Relaxed surfaces of SiCGa3N3 (Pmn21)

Miller indices refer to the conventional cell with roughly a = 3.1 Å, b = 10.8 Å, c = 5.1 Å. A slab's termination, or an adsorbate's site, needn't be the most stable one. Unless it was free, the lattice is the bulk crystal's, which may come from another functional.

A (120) slab (8 C, 24 Ga, 24 N and 8 Si atoms), relaxed in r2SCAN+rVV10:
64
Lattice="5.1023 0 0 0 12.518 0 0 0 23.0829" pbc="T T F"
N 0.587 7.424 6.949
N 0.589 10.593 6.972
N 0.624 1.252 7.06
C 0.796 4.18 7.071
Ga 2.377 7.393 7.173
Ga 2.379 10.564 7.21
Ga 2.446 1.249 7.259
Si 2.486 4.261 7.328
Ga 0.042 5.809 7.744
N 3.182 5.788 7.818
N 3.168 8.967 7.846
Ga 5.095 9.001 7.772
Ga 5.101 12.162 7.803
Si 0.126 2.702 7.871
N 3.173 12.13 7.864
C 3.361 2.806 7.993
C 0.761 2.623 9.691
Ga 2.5 5.831 9.744
N 0.581 5.866 9.708
N 0.585 9.018 9.704
Ga 2.508 8.987 9.741
Si 2.622 2.723 9.781
N 0.593 12.204 9.754
Ga 2.562 12.189 9.787
Si 0.092 1.163 10.623
Ga 0.033 4.236 10.581
N 3.149 4.22 10.595
N 3.144 7.401 10.618
Ga 5.079 7.432 10.605
N 3.147 10.554 10.618
Ga 5.083 10.59 10.611
C 3.32 1.266 10.7
C 0.769 1.071 12.383
Si 2.643 1.173 12.46
N 0.596 4.301 12.465
Ga 2.532 4.265 12.472
Ga 2.528 7.422 12.478
N 0.593 7.454 12.465
N 0.598 10.634 12.488
Ga 2.584 10.618 12.501
Ga 0.011 2.665 13.296
N 3.144 2.651 13.329
Ga 5.059 5.867 13.342
Ga 5.051 9.023 13.338
Si 0.07 12.131 13.302
N 3.136 5.836 13.379
N 3.133 8.988 13.374
C 3.312 12.232 13.392
C 0.81 12.049 15.09
N 0.622 2.725 15.219
N 0.616 5.888 15.237
Si 2.677 12.152 15.212
Ga 2.55 2.692 15.28
Ga 2.544 5.854 15.311
Ga 2.593 9.045 15.339
N 0.631 9.066 15.265
Ga 4.997 1.087 15.824
Si 5.037 10.593 15.755
Ga 4.93 4.29 15.873
Ga 4.928 7.461 15.91
N 3.175 1.084 16.023
C 3.347 10.674 16.012
N 3.14 4.261 16.111
N 3.138 7.43 16.133

A (010) slab (2 C, 6 Ga, 6 N and 2 Si atoms), relaxed in r2SCAN+rVV10 with the first 8 atoms held:
16
Lattice="3.1223 0 0 0 5.1023 0 0 0 23.0185" pbc="T T F"
N 1.561 3.133 9.723
Ga 1.561 5.061 9.768
N 0 0.586 10.725
Ga 0 2.562 10.709
Si 0 0.079 12.437
C 0 3.31 12.557
C 1.561 0.759 13.215
Si 1.561 2.63 13.334
N 0 3.137 6.943
Ga 0 4.919 7.212
Ga 1.561 2.553 7.811
N 1.561 0.623 7.903
N 1.561 3.165 15.089
Ga 1.561 0.037 15.169
Ga 0 2.356 15.818
N 0 0.572 16.103

A (110) slab (8 C, 24 Ga, 24 N and 8 Si atoms), relaxed in r2SCAN+rVV10:
64
Lattice="5.1023 0 0 0 11.2895 0 0 0 25.6457" pbc="T T F"
N 0.627 9.296 6.902
Ga 2.465 9.385 7.088
C 3.359 10.995 7.528
N 0.588 6.128 7.604
Si 5.056 10.646 7.674
Ga 2.383 6.167 7.845
Ga 5.086 7.846 8.008
N 3.154 7.861 8.058
N 0.595 3.027 8.399
Ga 2.397 3.048 8.592
N 3.166 4.761 8.841
Ga 5.097 4.767 8.77
Si 2.655 0.045 9.187
C 0.789 11.22 9.194
Ga 0.029 1.715 9.627
N 3.163 1.685 9.678
N 0.586 8.371 9.9
Ga 2.567 8.373 9.929
Si 0.086 9.998 10.457
C 3.316 10.135 10.495
N 0.584 5.242 10.646
Ga 2.512 5.221 10.685
N 3.144 6.97 11.132
Ga 5.084 6.996 11.128
Ga 2.516 2.137 11.478
N 0.589 2.17 11.465
N 3.144 3.895 11.931
Ga 5.081 3.925 11.919
C 0.767 10.32 12.17
Si 2.637 10.434 12.213
Ga 0.022 0.805 12.705
N 3.144 0.789 12.715
N 0.593 7.478 12.931
Ga 2.573 7.462 12.941
Si 0.085 9.122 13.433
C 3.318 9.236 13.476
Ga 2.53 4.342 13.727
N 0.593 4.372 13.715
N 3.14 6.097 14.181
Ga 5.067 6.13 14.168
N 0.592 1.297 14.514
Ga 2.533 1.271 14.518
N 3.136 3.025 15
Ga 5.063 3.047 14.961
C 0.765 9.422 15.151
Si 2.637 9.559 15.189
Ga 0.016 11.184 15.717
N 3.137 11.185 15.746
N 0.612 6.583 15.968
Ga 2.581 6.553 16.019
Si 0.104 8.222 16.459
C 3.34 8.337 16.452
N 0.615 3.506 16.804
Ga 2.546 3.5 16.876
Ga 4.949 5.219 17.053
N 3.146 5.24 17.247
N 0.603 0.406 17.588
Ga 2.535 0.421 17.637
Ga 4.934 2.1 17.801
N 3.14 2.139 18.042
Si 2.505 8.911 17.972
C 0.808 8.562 18.118
Ga 5.017 10.172 18.557
N 3.178 10.261 18.744

A (100) slab (8 C, 24 Ga, 24 N and 8 Si atoms), relaxed in r2SCAN+rVV10:
64
Lattice="5.1023 0 0 0 10.8492 0 0 0 24.868" pbc="T T F"
N 0.616 3.101 6.866
N 3.162 4.94 6.859
N 0.63 8.693 6.906
Ga 2.427 3.253 7.049
C 3.359 10.503 7.001
Ga 4.971 4.772 7.068
Ga 2.476 8.827 7.062
Si 5.057 10.216 7.233
Ga 0.029 2.173 8.436
N 0.595 5.889 8.448
Ga 2.526 5.864 8.409
Ga 5.068 7.694 8.418
C 0.789 0.347 8.535
Si 2.658 0.464 8.491
N 3.159 2.174 8.481
N 3.137 7.671 8.451
N 0.583 8.666 10.049
Ga 2.521 3.13 10.078
N 0.587 3.154 10.061
N 3.136 4.954 10.051
Ga 5.07 4.969 10.07
Ga 2.57 8.663 10.065
Si 0.079 10.39 10.101
C 3.311 10.528 10.093
Ga 0.02 2.185 11.641
N 0.587 5.904 11.642
Ga 2.521 5.873 11.634
N 3.138 7.688 11.639
Ga 5.071 7.724 11.633
C 0.763 0.329 11.652
Si 2.634 0.452 11.652
N 3.141 2.173 11.652
Ga 2.52 3.125 13.235
N 0.586 3.161 13.229
N 3.138 4.946 13.226
Ga 5.072 4.976 13.234
N 0.59 8.676 13.216
Ga 2.571 8.664 13.227
Si 0.083 10.398 13.216
C 3.314 10.52 13.216
C 0.76 0.322 14.775
Si 2.63 0.459 14.767
Ga 0.019 2.186 14.803
N 3.135 2.183 14.819
N 0.584 5.896 14.817
Ga 2.519 5.88 14.798
N 3.138 7.695 14.807
Ga 5.072 7.72 14.79
C 3.34 10.502 16.333
N 0.586 3.178 16.417
Ga 2.517 3.155 16.45
N 3.146 4.96 16.42
N 0.608 8.675 16.387
Ga 2.58 8.676 16.432
Si 0.106 10.385 16.377
Ga 5.077 4.986 16.459
Si 2.505 0.633 17.635
Ga 5.028 2.023 17.806
Ga 2.419 6.077 17.8
Ga 4.978 7.596 17.819
C 0.808 0.346 17.867
N 3.181 2.157 17.962
N 0.611 5.909 18.009
N 3.167 7.748 18.002

A (160) slab (14 C, 42 Ga, 42 N and 14 Si atoms), relaxed in r2SCAN+rVV10:
112
Lattice="5.1023 0 0 0 21.6485 0 0 0 23.5413" pbc="T T F"
N 0.601 1.605 6.926
N 3.147 5.194 6.921
N 3.154 21.367 6.916
N 0.604 7.089 7.009
N 3.139 10.571 6.985
C 0.816 17.655 7.005
Ga 2.409 1.401 7.122
Ga 4.958 21.571 7.139
Ga 4.948 5.407 7.167
Ga 2.414 6.878 7.183
N 0.633 12.454 7.167
Ga 4.94 10.784 7.258
Ga 2.477 12.289 7.305
C 3.391 15.976 7.253
Si 0.036 16.096 7.334
Si 2.515 17.511 7.321
N 3.148 2.473 8.522
Ga 5.079 2.501 8.495
Ga 2.53 4.292 8.497
N 3.155 18.64 8.508
Ga 0.021 18.666 8.486
Ga 2.522 20.474 8.478
N 0.597 4.321 8.563
N 3.155 7.909 8.596
Ga 5.084 7.941 8.596
Ga 2.575 9.74 8.644
Si 0.105 13.266 8.637
C 0.795 14.987 8.585
N 0.593 20.504 8.553
N 0.601 9.759 8.711
Si 2.66 15.035 8.653
C 3.337 13.311 8.769
N 0.586 1.6 10.144
Ga 2.523 1.562 10.139
N 3.141 5.171 10.131
N 3.133 21.367 10.124
Ga 5.074 5.209 10.187
Ga 2.575 7.025 10.246
Si 0.088 10.593 10.236
C 0.765 12.334 10.153
N 3.144 15.922 10.167
Ga 0.021 15.958 10.191
N 0.584 17.82 10.198
Ga 2.517 17.769 10.194
Ga 5.068 21.41 10.164
N 0.595 7.049 10.253
C 3.315 10.63 10.318
Si 2.637 12.369 10.257
N 3.145 2.46 11.712
Ga 5.079 2.488 11.739
C 0.768 9.625 11.683
N 3.152 13.235 11.74
N 0.6 4.327 11.801
Ga 2.581 4.317 11.778
Si 0.089 7.884 11.76
Si 2.641 9.678 11.782
Ga 0.03 13.245 11.763
N 0.594 15.102 11.829
Ga 2.527 15.074 11.802
N 3.141 18.676 11.766
Ga 5.077 18.699 11.791
N 0.59 20.535 11.775
Ga 2.526 20.512 11.75
C 3.319 7.937 11.858
C 0.764 6.933 13.223
Si 0.086 5.194 13.285
Si 2.639 6.97 13.306
Ga 0.024 10.537 13.295
N 3.146 10.513 13.288
N 3.135 21.391 13.343
Ga 5.068 21.442 13.347
N 0.593 1.64 13.374
Ga 2.573 1.605 13.351
C 3.316 5.228 13.388
N 0.59 12.391 13.41
Ga 2.523 12.354 13.355
N 3.137 15.963 13.398
Ga 5.074 16 13.403
N 0.582 17.844 13.417
Ga 2.517 17.8 13.378
C 0.786 4.251 14.772
N 3.153 7.803 14.831
Si 0.108 2.527 14.888
Si 2.656 4.296 14.904
Ga 0.024 7.822 14.898
Ga 2.533 9.621 14.946
N 0.604 9.653 14.946
C 3.346 2.576 14.957
N 3.148 13.241 14.978
Ga 5.081 13.271 15.045
N 0.597 15.09 15.02
Ga 2.527 15.061 15.046
N 3.144 18.707 14.988
N 0.604 20.571 15.034
Ga 5.073 18.736 15.063
Ga 2.572 20.545 15.055
Si 5.067 0.051 16.22
Si 2.587 1.466 16.207
Ga 5.029 5.273 16.237
C 0.84 1.586 16.288
Ga 2.389 6.779 16.284
N 3.184 5.108 16.374
Ga 4.965 10.685 16.358
Ga 2.397 12.155 16.375
Ga 4.96 16.161 16.419
Ga 2.407 17.64 16.403
N 3.155 10.473 16.532
C 3.367 21.556 16.536
N 0.588 6.991 16.556
N 0.596 12.368 16.62
N 3.153 15.958 16.615
N 0.603 17.843 16.625

A (010) slab (4 C, 12 Ga, 12 N and 4 Si atoms), relaxed in r2SCAN+rVV10 with the first 19 atoms held:
32
Lattice="3.1223 0 0 0 5.1023 0 0 0 33.8677" pbc="T T F"
N 0 0.586 10.725
Ga 0 2.562 10.709
Si 0 0.079 12.437
C 0 3.31 12.557
C 1.561 0.759 13.215
Si 1.561 2.63 13.334
N 1.561 3.137 15.046
Ga 1.561 0.011 15.062
N 0 0.582 16.048
Ga 0 2.51 16.004
N 0 3.132 17.819
Ga 0 5.061 17.858
N 1.561 0.581 18.801
Ga 1.561 2.51 18.762
N 1.561 3.133 20.572
Ga 1.561 5.061 20.617
N 0 0.586 21.574
Ga 0 2.562 21.558
Si 0 0.079 23.286
N 0 3.11 6.939
Ga 0 4.891 7.225
Ga 1.561 2.524 7.803
N 1.561 0.596 7.918
N 1.561 3.115 9.71
Ga 1.561 5.037 9.789
C 0 3.306 23.407
C 1.561 0.744 24.078
Si 1.561 2.611 24.161
N 1.561 3.147 25.923
Ga 1.561 0.016 26.028
Ga 0 2.338 26.652
N 0 0.556 26.957

A (120) slab (12 C, 36 Ga, 36 N and 12 Si atoms), relaxed in r2SCAN+rVV10 with the first 32 atoms held:
96
Lattice="5.1023 0 0 0 12.518 0 0 0 28.495" pbc="T T F"
C 0.759 1.064 12.382
Si 2.63 1.167 12.442
N 0.582 4.299 12.443
Ga 2.51 4.26 12.42
Ga 2.51 7.43 12.444
N 0.581 7.463 12.463
N 0.586 10.646 12.493
Ga 2.562 10.632 12.485
Ga 0.011 2.665 13.304
N 3.137 2.651 13.296
N 3.132 5.833 13.326
Ga 5.061 5.867 13.345
N 3.133 8.998 13.346
Si 0.079 12.129 13.347
Ga 5.061 9.037 13.369
C 3.31 12.233 13.407
N 0.582 2.741 15.149
Ga 2.51 2.702 15.126
Ga 2.51 5.872 15.15
C 0.759 12.024 15.088
Si 2.63 12.128 15.148
N 0.581 5.906 15.169
N 0.586 9.088 15.199
Ga 2.562 9.074 15.191
Ga 0.011 1.108 16.01
N 3.137 1.094 16.002
N 3.132 4.276 16.032
Ga 5.061 4.309 16.051
N 3.133 7.44 16.052
Ga 5.061 7.479 16.075
Si 0.079 10.572 16.053
C 3.31 10.675 16.113
N 0.583 7.427 6.941
N 0.618 1.249 7.047
N 0.584 10.593 6.96
C 0.79 4.179 7.064
Ga 2.441 1.246 7.243
Ga 2.373 7.396 7.161
Ga 2.374 10.564 7.197
Si 2.481 4.26 7.317
Ga 0.038 5.811 7.734
N 3.177 5.789 7.803
N 3.164 8.969 7.839
Ga 5.092 9.003 7.768
Ga 5.098 12.161 7.796
Si 0.122 2.698 7.862
N 3.169 12.129 7.855
C 3.356 2.801 7.979
C 0.755 2.617 9.681
Ga 2.493 5.835 9.724
N 0.575 5.872 9.696
N 0.579 9.025 9.699
Ga 2.502 8.994 9.73
N 0.587 12.202 9.744
Si 2.615 2.717 9.764
Ga 2.555 12.188 9.773
Si 0.091 1.158 10.623
Ga 0.031 4.236 10.567
N 3.144 4.219 10.568
N 3.14 7.405 10.602
Ga 5.079 7.437 10.605
N 3.142 10.559 10.617
Ga 5.082 10.594 10.621
C 3.316 1.261 10.694
C 0.765 10.478 17.801
Ga 2.531 1.145 17.873
N 0.59 1.18 17.878
N 0.588 4.334 17.893
Ga 2.527 4.302 17.89
N 0.593 7.52 17.927
Ga 2.582 7.503 17.928
Si 2.643 10.582 17.872
Si 0.064 9.022 18.731
Ga 0.004 12.069 18.722
N 3.13 2.715 18.796
Ga 5.053 2.745 18.765
N 3.126 5.867 18.799
Ga 5.044 5.904 18.771
C 3.306 9.122 18.814
N 3.138 12.055 18.751
C 0.805 8.938 20.516
Si 2.673 9.041 20.633
N 0.618 12.128 20.64
Ga 2.541 2.736 20.727
N 0.612 2.77 20.656
N 0.626 5.95 20.692
Ga 2.547 12.096 20.699
Ga 2.589 5.928 20.761
Si 5.032 7.479 21.178
Ga 4.926 1.175 21.298
Ga 4.924 4.343 21.334
Ga 4.992 10.493 21.252
C 3.341 7.56 21.431
N 3.169 10.49 21.448
N 3.135 1.146 21.535
N 3.134 4.312 21.554

A (110) slab (12 C, 36 Ga, 36 N and 12 Si atoms), relaxed in r2SCAN+rVV10 with the first 32 atoms held:
96
Lattice="5.1023 0 0 0 11.2895 0 0 0 31.6466" pbc="T T F"
N 0.586 7.486 12.975
Ga 2.562 7.471 12.971
Si 0.079 9.131 13.449
C 3.31 9.246 13.482
N 0.581 4.39 13.709
Ga 2.51 4.352 13.698
N 3.133 6.091 14.198
Ga 5.061 6.134 14.211
N 0.582 1.312 14.448
Ga 2.51 1.269 14.435
N 3.132 3.014 14.937
Ga 5.061 3.051 14.948
C 0.759 9.447 15.164
Si 2.63 9.562 15.197
Ga 0.011 11.222 15.675
N 3.137 11.207 15.671
N 0.586 6.623 15.976
Ga 2.562 6.607 15.971
Si 0.079 8.268 16.449
C 3.31 8.383 16.482
N 0.581 3.526 16.709
Ga 2.51 3.489 16.699
N 3.133 5.228 17.199
Ga 5.061 5.271 17.211
N 0.582 0.449 17.448
Ga 2.51 0.406 17.436
N 3.132 2.151 17.938
Ga 5.061 2.188 17.949
C 0.759 8.583 18.165
Si 2.63 8.698 18.198
N 3.137 10.343 18.671
Ga 0.011 10.359 18.676
N 0.623 9.288 6.902
Ga 2.461 9.377 7.087
C 3.354 10.99 7.516
N 0.582 6.129 7.594
Si 5.05 10.64 7.667
Ga 2.377 6.168 7.837
Ga 5.081 7.843 8.014
N 3.15 7.857 8.063
N 0.589 3.037 8.379
Ga 2.391 3.055 8.573
N 3.161 4.766 8.838
Ga 5.092 4.775 8.767
Si 2.65 0.043 9.174
C 0.783 11.218 9.187
Ga 0.024 1.72 9.601
N 3.158 1.687 9.651
N 0.581 8.365 9.907
Ga 2.563 8.366 9.935
Si 0.081 9.993 10.453
C 3.311 10.131 10.483
N 0.579 5.256 10.642
Ga 2.506 5.233 10.678
N 3.137 6.976 11.157
Ga 5.082 7.004 11.157
Ga 2.508 2.147 11.443
N 0.583 2.185 11.434
N 3.138 3.901 11.916
Ga 5.076 3.937 11.912
C 0.76 10.315 12.166
Si 2.631 10.429 12.198
Ga 0.016 0.811 12.661
N 3.141 0.79 12.666
N 0.589 5.75 18.981
Ga 2.567 5.729 18.986
Si 0.079 7.401 19.449
C 3.311 7.515 19.48
N 0.587 2.64 19.731
Ga 2.525 2.603 19.734
N 3.134 4.355 20.213
Ga 5.06 4.393 20.204
Ga 2.531 10.825 20.489
N 0.586 10.854 20.49
N 3.13 1.284 21.005
Ga 5.057 1.307 20.968
C 0.76 7.698 21.163
Si 2.632 7.837 21.194
Ga 0.011 9.463 21.712
N 3.133 9.465 21.74
Ga 2.575 4.821 22.046
N 0.607 4.853 21.996
Si 0.098 6.497 22.473
C 3.334 6.612 22.459
N 0.609 1.774 22.809
Ga 2.541 1.765 22.879
Ga 4.942 3.485 23.073
N 3.14 3.503 23.268
N 0.599 9.972 23.584
Ga 2.53 9.987 23.632
Ga 4.928 0.372 23.81
Si 2.499 7.19 23.979
N 3.134 0.411 24.053
C 0.803 6.84 24.131
Ga 5.012 8.453 24.559
N 3.174 8.542 24.745

A (100) slab (12 C, 36 Ga, 36 N and 12 Si atoms), relaxed in r2SCAN+rVV10 with the first 32 atoms held:
96
Lattice="5.1023 0 0 0 10.8492 0 0 0 31.1125" pbc="T T F"
Ga 2.51 3.118 13.215
N 0.582 3.163 13.215
N 3.132 4.934 13.215
Ga 5.061 4.972 13.215
N 0.586 8.689 13.215
Ga 2.562 8.673 13.215
Si 0.079 10.401 13.215
C 3.31 10.52 13.215
C 0.759 0.329 14.776
Si 2.63 0.449 14.776
Ga 0.011 2.177 14.776
N 3.137 2.16 14.776
N 0.581 5.916 14.776
Ga 2.51 5.877 14.776
N 3.133 7.686 14.776
Ga 5.061 7.731 14.776
Ga 2.51 3.118 16.337
N 0.582 3.163 16.337
N 3.132 4.934 16.337
Ga 5.061 4.972 16.337
N 0.586 8.689 16.337
Ga 2.562 8.673 16.337
Si 0.079 10.401 16.337
C 3.31 10.52 16.337
C 0.759 0.329 17.898
Si 2.63 0.449 17.898
Ga 0.011 2.177 17.898
N 3.137 2.16 17.898
N 0.581 5.916 17.898
Ga 2.51 5.877 17.898
N 3.133 7.686 17.898
Ga 5.061 7.731 17.898
N 3.159 4.94 6.847
N 0.613 3.101 6.852
N 0.628 8.694 6.899
Ga 2.424 3.252 7.038
C 3.357 10.503 6.993
Ga 4.968 4.772 7.056
Ga 2.474 8.826 7.055
Si 5.054 10.216 7.228
Ga 0.027 2.174 8.424
N 0.593 5.89 8.436
Ga 2.524 5.863 8.397
N 3.136 7.671 8.444
Ga 5.066 7.695 8.412
C 0.787 0.348 8.53
Si 2.656 0.463 8.484
N 3.157 2.173 8.47
N 0.585 3.157 10.048
N 3.133 4.954 10.039
N 0.582 8.667 10.044
Ga 2.519 3.129 10.065
Ga 5.068 4.972 10.058
Ga 2.569 8.662 10.058
Si 0.077 10.391 10.098
C 3.309 10.526 10.087
Si 2.633 0.45 11.646
Ga 0.017 2.188 11.626
N 3.139 2.17 11.636
N 0.583 5.907 11.63
Ga 2.518 5.869 11.624
N 3.134 7.687 11.633
Ga 5.069 7.729 11.629
C 0.761 0.331 11.65
Ga 2.518 3.121 19.484
N 0.583 3.162 19.48
N 3.134 4.942 19.483
Ga 5.069 4.98 19.488
N 0.588 8.679 19.477
Ga 2.568 8.661 19.486
Si 0.082 10.399 19.466
C 3.312 10.518 19.462
C 0.758 0.323 21.026
Si 2.629 0.458 21.015
Ga 5.07 7.72 21.048
Ga 0.017 2.187 21.054
N 3.133 2.182 21.069
N 0.582 5.896 21.073
Ga 2.516 5.877 21.055
N 3.136 7.693 21.065
N 0.606 8.676 22.643
Si 0.104 10.386 22.628
C 3.338 10.501 22.583
N 0.585 3.178 22.669
Ga 2.515 3.155 22.701
N 3.144 4.959 22.677
Ga 5.075 4.986 22.715
Ga 2.578 8.675 22.688
Si 2.502 0.633 23.885
C 0.806 0.346 24.12
Ga 5.025 2.023 24.058
Ga 2.417 6.077 24.056
Ga 4.976 7.597 24.075
N 3.179 2.155 24.213
N 0.608 5.909 24.266
N 3.164 7.748 24.26
